Relaxed structures from a DFT study of the reaction Si2H6* → SiH3SiH2* + H* on Si-terminated C54-TiSi2(111) precovered with 4.4 CH3CH(CH3)O per nm²

They can include metastable forms and reference structures, such as a clean host or a free molecule. Learned potentials proposed many of the starting structures, and made any amorphous part.

A slab (C18H42O6Si48Ti24), relaxed in rev-vdW-DF2 with the first 30 atoms held:
138
Lattice="11.8869 0 0 -3.2621 11.4608 0 0 0 25" pbc="T T F"
Si 0.07 2.651 6
Si 6.014 2.651 6
Si 2.945 6.471 6
Si 8.889 6.471 6
Si -0.123 10.292 6
Si 5.82 10.292 6
Si 3.042 1.896 6.934
Si 8.986 1.896 6.934
Si -0.026 5.716 6.934
Si 5.917 5.716 6.934
Si 2.849 9.536 6.934
Si 8.792 9.536 6.934
Ti 5.072 0.384 7.256
Ti 11.016 0.384 7.256
Ti 2.004 4.204 7.256
Ti 7.947 4.204 7.256
Ti -1.065 8.024 7.256
Ti 4.879 8.024 7.256
Ti -0.968 3.448 8.19
Ti 4.975 3.448 8.19
Ti 1.907 7.269 8.19
Ti 7.85 7.269 8.19
Ti -1.162 11.089 8.19
Ti 4.782 11.089 8.19
Si 1.062 1.936 8.512
Si 7.005 1.936 8.512
Si 3.937 5.757 8.512
Si 9.88 5.757 8.512
Si 0.868 9.577 8.512
Si 6.812 9.577 8.512
Si 9.932 1.199 9.443
Si 0.927 5.027 9.449
Si 3.799 8.839 9.433
Si -2.11 8.856 9.447
Si 3.985 1.205 9.453
Si 6.848 5.015 9.456
Si 8.868 3.443 9.704
Si 2.931 3.463 9.741
Si -0.132 7.275 9.699
Si 5.79 7.275 9.71
Si 2.721 11.095 9.738
Si 8.669 11.086 9.736
Si -0.048 2.74 10.544
Si 8.747 6.487 10.512
Si 5.87 2.702 10.563
Si 2.827 6.487 10.587
Si 5.712 10.377 10.601
Si -0.179 10.356 10.699
Ti 1.955 1.202 11.091
Ti 7.916 1.21 11.117
Ti -1.094 5.016 11.078
Ti 1.837 8.781 11.084
Ti 7.754 8.803 11.068
Ti 4.857 4.992 11.157
Ti 7.831 4.22 11.861
Ti 4.718 7.984 11.889
Ti -1.116 8.055 11.867
Ti 4.957 0.357 11.99
Ti 10.93 0.371 11.995
Ti 1.923 4.239 11.975
Si 3.987 2.702 12.226
Si 9.856 2.74 12.191
Si 0.893 6.535 12.206
Si 6.725 6.513 12.222
Si -2.171 10.326 12.162
Si 3.788 10.364 12.19
Si 0.32 2.387 12.876
Si 9.055 6.445 12.853
Si 6.16 9.79 12.926
Si 6.34 2.399 13.057
Si 3.186 6.353 13.19
Si -0.049 9.475 13.625
O 0.793 10.96 13.829
O 1.06 3.535 13.92
O 6.94 10.986 13.896
H 10.43 4.611 14.475
H 4.278 1.364 14.631
H 1.864 0.808 14.669
H 9.246 1.145 14.745
O 6.598 2.334 14.734
H 5.725 4.879 14.749
H 8.012 3.862 14.833
H 3.234 8.909 14.82
H 0.879 5.346 14.859
O 3.155 6.168 14.877
C 3.949 0.393 15.029
H -1.043 7.158 14.989
C 9.735 0.219 15.1
C 0.607 4.306 15.097
H 9.048 8.928 15.054
O -0.172 9.029 15.232
H 4.593 10.628 15.208
C -0.888 4.196 15.319
H -0.188 1.087 15.36
C 2.522 0.524 15.504
H 10.688 3.152 15.469
C 7.191 3.436 15.451
H 4.865 7.172 15.498
C 6.138 4.499 15.695
C -1.01 7.969 15.742
H 2.667 11.342 15.706
C 3.805 7.06 15.808
C 3.118 8.412 15.796
C 5.475 10.811 15.832
C 10.955 0.527 15.942
H 2.045 8.287 15.981
C 9.46 8.48 15.971
H -1.11 11.06 15.96
H 2.479 3.824 16.058
H 5.931 9.842 16.096
C 1.651 11.42 16.109
H -1.154 4.758 16.227
H 2.488 1.324 16.256
C 1.407 3.839 16.297
H 5.312 4.056 16.274
H 6.555 5.348 16.26
H 8.801 7.645 16.263
H 8.158 11.055 16.291
H 8.546 2.163 16.584
H 1.079 2.841 16.62
H 3.532 9.063 16.578
H 1.347 10.468 16.559
H 10.672 1.128 16.82
C 7.766 2.914 16.759
H 0.588 6.975 16.833
H -2.439 9.229 16.778
H 5.144 11.306 16.757
H 4.929 0.738 16.889
C -0.381 7.453 17.028
H 1.25 4.537 17.133
H 4.109 5.421 17.221
C 3.741 6.452 17.204
H 8.208 3.741 17.336
H 6.969 2.454 17.364
H -1.044 6.716 17.505
H 2.705 6.457 17.576
H -0.226 8.284 17.735
H 4.351 7.051 17.898
